Relaxed surfaces of Dy2Fe14Al3 (R3m)

Miller indices refer to the conventional cell with roughly a = 8.6 Å, c = 12.5 Å. A slab's termination, or an adsorbate's site, needn't be the most stable one. Unless it was free, the lattice is the bulk crystal's, which may come from another functional.

A (10-11) slab with F added as an adsorbate (6 Al, 4 Dy, 1 F and 28 Fe atoms, net moment 71.6 μB), relaxed in r2SCAN with the first 19 atoms held:
39
Lattice="6.507 0 0 -0.8839 6.4467 0 0 0 27.1102" pbc="T T F"
Fe 4.251 1.968 6.462
Fe 2.394 0.849 7.446
Fe 5.108 3.959 7.446
Dy 2.037 3.899 7.515
Fe -0.192 1.783 7.789
Fe 3.831 6.395 7.789
Al -0.245 5.889 8.605
Fe 3.953 2.227 9.008
Fe 1.501 1.58 9.554
Fe -0.135 3.428 9.582
Fe 4.261 4.745 9.554
Fe 2.209 6.115 9.582
Fe 5.534 0.849 10.206
Fe 2.351 3.625 10.543
Fe 3.116 1.329 11.421
Fe 4.73 3.179 11.421
Al 0.638 2.25 11.79
Dy 0.173 5.525 11.776
Al 3.481 5.509 11.79
Fe 5.145 1.19 12.808
Fe 3.233 0.08 13.82
Fe 5.986 3.233 13.809
Dy 2.877 3.171 13.882
Fe 4.709 5.597 14.15
Fe 0.725 1.015 14.158
Al 0.619 5.139 15.029
Fe 4.842 1.454 15.346
Fe 5.122 3.992 15.949
Fe 2.364 0.817 15.996
Fe 0.742 2.679 16
Fe 3.053 5.345 16.021
Fe 6.386 0.112 16.588
Fe 3.224 2.831 16.977
Fe 4.184 0.596 17.741
Fe 5.586 2.444 17.769
Al 1.422 1.496 18.225
Al 4.33 4.739 18.196
Dy 1.003 4.86 18.16
F 1.799 0.249 19.481

A (10-11) slab (6 Al, 4 Dy and 28 Fe atoms, net moment 71.4 μB), relaxed in r2SCAN with the first 19 atoms held:
38
Lattice="6.507 0 0 -0.8839 6.4467 0 0 0 27.1102" pbc="T T F"
Fe 4.251 1.968 6.462
Fe 2.394 0.849 7.446
Fe 5.108 3.959 7.446
Dy 2.037 3.899 7.515
Fe -0.192 1.783 7.789
Fe 3.831 6.395 7.789
Al -0.245 5.889 8.605
Fe 3.953 2.227 9.008
Fe 1.501 1.58 9.554
Fe -0.135 3.428 9.582
Fe 4.261 4.745 9.554
Fe 2.209 6.115 9.582
Fe 5.534 0.849 10.206
Fe 2.351 3.625 10.543
Fe 3.116 1.329 11.421
Fe 4.73 3.179 11.421
Al 0.638 2.25 11.79
Dy 0.173 5.525 11.776
Al 3.481 5.509 11.79
Fe 5.14 1.193 12.808
Fe 3.233 0.082 13.809
Fe 5.981 3.234 13.809
Dy 2.875 3.169 13.878
Fe 0.713 1.019 14.159
Fe 4.71 5.603 14.159
Al 0.61 5.146 15.014
Fe 4.844 1.453 15.359
Fe 2.36 0.826 15.961
Fe 0.731 2.691 15.996
Fe 5.128 3.998 15.961
Fe 3.058 5.359 15.996
Fe 6.37 0.122 16.637
Fe 3.234 2.859 16.945
Fe 4.016 0.6 17.777
Fe 5.577 2.392 17.778
Dy 0.997 4.81 18.077
Al 1.475 1.525 18.197
Al 4.316 4.784 18.199
